Relaxed point defects in BaO (F-43m)

Each is one defect in a periodic cell, named by the atoms that it adds and removes. Nearby atoms may have rearranged, and its site needn't be the most stable one. Unless it was free, the lattice is the bulk crystal's, which may come from another functional.

One interstitial O atom (Ba64O65, charge -2), relaxed in r2SCAN:
129
Lattice="-11.8501 0 11.8501 0 11.8501 11.8501 -11.8501 11.8501 0" pbc="T T T"
Ba 0 -0.001 0
Ba -2.963 2.962 -0.001
Ba -5.909 5.907 0.044
Ba -8.905 8.903 0.043
Ba -2.963 -0.001 2.964
Ba -5.921 2.961 2.963
Ba 0.001 2.963 2.964
Ba -2.962 5.919 2.962
Ba -11.85 8.89 2.962
Ba -8.891 11.85 2.961
O -7.406 7.406 4.449
O -10.36 10.36 4.45
O -13.331 13.331 4.435
O -4.452 4.451 4.452
Ba -5.91 0.041 5.911
Ba -2.963 2.961 5.921
Ba -5.926 5.926 5.926
Ba -0.044 5.908 5.909
Ba -14.77 8.905 5.91
Ba -8.887 8.886 5.926
Ba -11.849 11.85 5.92
Ba -8.905 14.77 5.908
O -7.407 4.449 7.406
O -10.363 7.406 7.406
O -4.45 7.406 7.406
O -13.293 10.389 7.415
O -7.406 10.363 7.406
O -10.388 13.294 7.415
O -16.275 13.367 7.416
O -13.369 16.274 7.416
Ba -8.906 0.042 8.907
Ba -11.851 2.962 8.891
Ba -14.771 5.909 8.906
Ba -8.887 5.926 8.887
Ba -11.85 8.89 8.891
Ba -5.926 8.886 8.887
Ba -0.042 8.904 8.905
Ba -14.814 11.848 8.892
Ba -8.89 11.849 8.89
Ba -2.961 11.85 8.89
Ba -17.773 14.812 8.891
Ba -11.849 14.813 8.891
Ba -5.907 14.769 8.905
Ba -14.813 17.772 8.89
O -10.361 4.45 10.361
O -13.293 7.415 10.389
O -7.406 7.406 10.363
O -16.221 10.438 10.439
O -10.369 10.369 10.369
O -4.449 10.361 10.36
O -13.332 13.333 10.379
O -7.414 13.293 10.388
O -19.248 13.367 10.388
O -10.438 16.221 10.438
O -16.296 16.295 10.369
O -13.367 19.246 10.387
Ba -14.814 8.891 11.849
Ba -17.771 11.847 11.847
Ba -5.919 11.85 11.85
Ba -8.891 14.813 11.849
Ba -11.847 17.77 11.847
Ba -8.891 2.962 11.851
Ba -11.85 5.919 11.851
Ba -8.89 8.89 11.85
Ba -2.962 8.89 11.85
Ba -11.853 11.853 11.853
Ba -14.811 14.811 11.853
Ba -17.773 17.773 11.851
O -13.331 4.434 13.331
O -10.388 7.415 13.294
O -13.332 10.38 13.332
O -7.414 10.388 13.294
O -22.227 13.331 13.332
O -16.286 13.332 13.331
O -10.379 13.332 13.332
O -4.434 13.331 13.331
O -19.249 16.277 13.296
O -13.332 16.287 13.331
O -16.276 19.249 13.295
O -13.332 22.227 13.332
O -16.275 7.414 13.368
O -19.247 10.387 13.366
O -7.416 16.273 13.37
O -10.387 19.246 13.367
Ba -8.905 5.909 14.772
Ba -17.773 8.889 14.813
Ba -11.849 8.891 14.814
Ba -5.908 8.905 14.771
Ba -8.891 11.848 14.814
Ba -14.811 11.853 14.811
Ba -17.772 14.815 14.815
Ba -11.853 14.811 14.811
Ba -14.815 17.772 14.815
Ba -8.89 17.772 14.813
O -19.254 19.255 16.064
O -10.438 10.438 16.221
O -16.223 16.223 16.223
O -13.369 7.415 16.274
O -16.295 10.368 16.294
O -19.248 13.295 16.276
O -13.331 13.332 16.286
O -7.416 13.367 16.276
O -22.23 16.284 16.285
O -10.369 16.295 16.295
O -13.296 19.249 16.277
O -16.285 22.231 16.286
Ba -14.813 8.89 17.772
Ba -11.847 11.847 17.77
Ba -17.773 11.85 17.773
Ba -14.815 14.815 17.772
Ba -8.891 14.812 17.773
Ba -11.851 17.773 17.773
Ba -17.851 17.852 17.853
Ba -20.66 20.659 17.854
O -13.366 10.387 19.246
O -16.275 13.295 19.247
O -10.388 13.367 19.247
O -13.296 16.277 19.248
O -19.254 16.062 19.255
O -22.449 19.256 19.257
O -19.256 19.256 19.257
O -16.062 19.256 19.257
O -19.259 22.449 19.26
Ba -20.66 17.85 20.66
Ba -17.853 20.659 20.662
O -13.331 13.331 22.227
O -16.284 16.284 22.231
O -22.23 22.228 22.23
O -19.258 19.255 22.45
